Relaxed structures: Fm-3m Au(110) on Ama2 Sr2GeSe4(010)

6 cells of Au(110) on 1 of Sr2GeSe4(010), with [1-1-1] along [001]; the film is strained by +4.5% and +2.2% in the plane and −3.4% along its normal. The learned potential PET-MAD placed the film on the substrate, for up to three pairs of terminations. DFT then relaxed up to 6 Å on each side of the interface, with the rest of the substrate held and the rest of the film rigid, and the same atoms of each slab alone.

The interface (Au48Ge8Se32Sr16), relaxed in r2SCAN+rVV10:
104
Lattice="7.4389 0 0 0 10.2944 0 0 0 44.8" pbc="T T F"
Sr 0.286 0.104 6.787
Se 5.981 2.559 6.903
Se 1.189 7.544 6.861
Sr 3.903 7.481 8.303
Se 2.708 0.74 8.448
Se 2.924 4.494 8.401
Ge 4.27 2.562 8.498
Ge 0.185 7.567 9.019
Se 6.202 9.454 9.121
Se 6.27 5.707 9.27
Sr 0.462 3.074 9.434
Se 5.234 2.413 10.666
Se 1.916 7.646 10.667
Sr 3.647 10.262 11.434
Sr 3.89 5.057 11.475
Se 1.979 2.574 12.17
Se 5.119 7.721 12.232
Sr 0.406 7.721 13.45
Se 6.375 0.625 13.734
Se 6.375 4.522 13.734
Ge 0.275 2.574 13.818
Ge 3.994 7.721 14.33
Se 2.655 5.773 14.413
Se 2.655 9.669 14.413
Sr 4.126 2.574 14.698
Se 1.399 2.574 15.915
Se 5.699 7.721 15.977
Sr 0.002 0 16.713
Sr 0.002 5.147 16.713
Se 5.699 2.574 17.45
Se 1.399 7.721 17.512
Sr 4.126 7.721 18.729
Se 2.655 0.625 19.014
Se 2.655 4.522 19.014
Ge 3.994 2.574 19.097
Ge 0.275 7.721 19.609
Se 6.375 5.773 19.693
Se 6.375 9.669 19.693
Sr 0.406 2.574 19.977
Se 5.119 2.574 21.194
Se 1.979 7.721 21.257
Sr 3.803 0.006 22.013
Sr 3.651 5.049 22.066
Se 1.917 2.547 22.707
Se 5.102 7.592 22.873
Se 6.307 0.467 24.045
Sr 0.451 8.136 24.007
Ge 0.13 2.403 24.214
Se 6.025 4.201 24.25
Ge 4.091 7.835 24.997
Se 2.772 9.77 25.103
Se 2.678 5.944 25.378
Sr 4.427 2.001 25.998
Se 1.297 2.423 26.359
Se 5.937 7.895 26.562
Sr 7.388 5.151 26.689
Au 7.033 2.267 28.244
Au 2.822 5.924 28.18
Au 5.151 9.659 28.231
Au 2.474 0.542 28.331
Au 4.925 4.161 28.422
Au 0.592 7.651 28.507
Au 2.392 3.305 29.559
Au 5.292 6.711 29.624
Au 4.801 1.643 29.65
Au 2.947 8.421 29.655
Au 0.121 10.159 29.671
Au 0.172 5.042 29.761
Au 2.696 5.871 30.997
Au 2.533 0.758 31.106
Au 0.06 2.456 31.06
Au 5.169 9.339 31.089
Au 5.117 4.155 31.174
Au 0.164 7.625 31.188
Au 2.6 3.33 32.429
Au 5.055 1.597 32.471
Au 0.19 5.026 32.527
Au 5.09 6.754 32.457
Au 2.649 8.452 32.458
Au 0.125 10.219 32.484
Au 2.614 0.746 33.914
Au 0.134 2.462 33.914
Au 5.094 4.177 33.914
Au 2.614 5.893 33.914
Au 0.134 7.609 33.914
Au 5.094 9.325 33.914
Au 5.094 1.606 35.246
Au 2.615 3.321 35.246
Au 0.135 5.037 35.246
Au 5.094 6.753 35.246
Au 2.615 8.469 35.246
Au 0.135 10.184 35.246
Au 2.613 0.754 36.85
Au 0.133 2.47 36.85
Au 5.093 4.185 36.85
Au 2.613 5.901 36.85
Au 0.133 7.617 36.85
Au 5.093 9.332 36.85
Au 5.093 1.612 37.974
Au 2.614 3.328 37.974
Au 0.134 5.043 37.974
Au 5.093 6.759 37.974
Au 2.614 8.475 37.974
Au 0.134 10.191 37.974

The strained slab of Fm-3m Au(110) alone (Au48), relaxed in r2SCAN+rVV10:
48
Lattice="7.4389 0 0 0 10.2944 0 0 0 23.04" pbc="T T F"
Au 2.688 0.759 6.763
Au 0.23 2.461 6.764
Au 5.185 4.203 6.766
Au 2.715 5.908 6.763
Au 0.24 7.607 6.764
Au 5.161 9.353 6.762
Au 5.164 1.622 7.886
Au 2.691 3.329 7.894
Au 0.216 5.033 7.889
Au 5.178 6.771 7.882
Au 2.686 8.476 7.903
Au 0.195 10.179 7.888
Au 2.617 0.73 9.484
Au 0.135 2.446 9.483
Au 5.091 4.155 9.484
Au 2.611 5.878 9.484
Au 0.13 7.592 9.483
Au 5.096 9.304 9.482
Au 5.086 1.577 10.775
Au 2.6 3.298 10.777
Au 0.118 5.015 10.775
Au 5.078 6.725 10.772
Au 2.6 8.446 10.778
Au 0.123 10.162 10.774
Au 2.597 0.732 12.247
Au 0.117 2.447 12.247
Au 5.077 4.163 12.247
Au 2.597 5.879 12.247
Au 0.117 7.595 12.247
Au 5.077 9.31 12.247
Au 5.077 1.591 13.58
Au 2.597 3.307 13.58
Au 0.118 5.023 13.58
Au 5.077 6.738 13.58
Au 2.597 8.454 13.58
Au 0.118 10.17 13.58
Au 2.596 0.74 15.184
Au 0.116 2.455 15.184
Au 5.075 4.171 15.184
Au 2.596 5.887 15.184
Au 0.116 7.602 15.184
Au 5.075 9.318 15.184
Au 5.076 1.597 16.308
Au 2.596 3.313 16.308
Au 0.117 5.029 16.308
Au 5.076 6.745 16.308
Au 2.596 8.46 16.308
Au 0.117 10.176 16.308
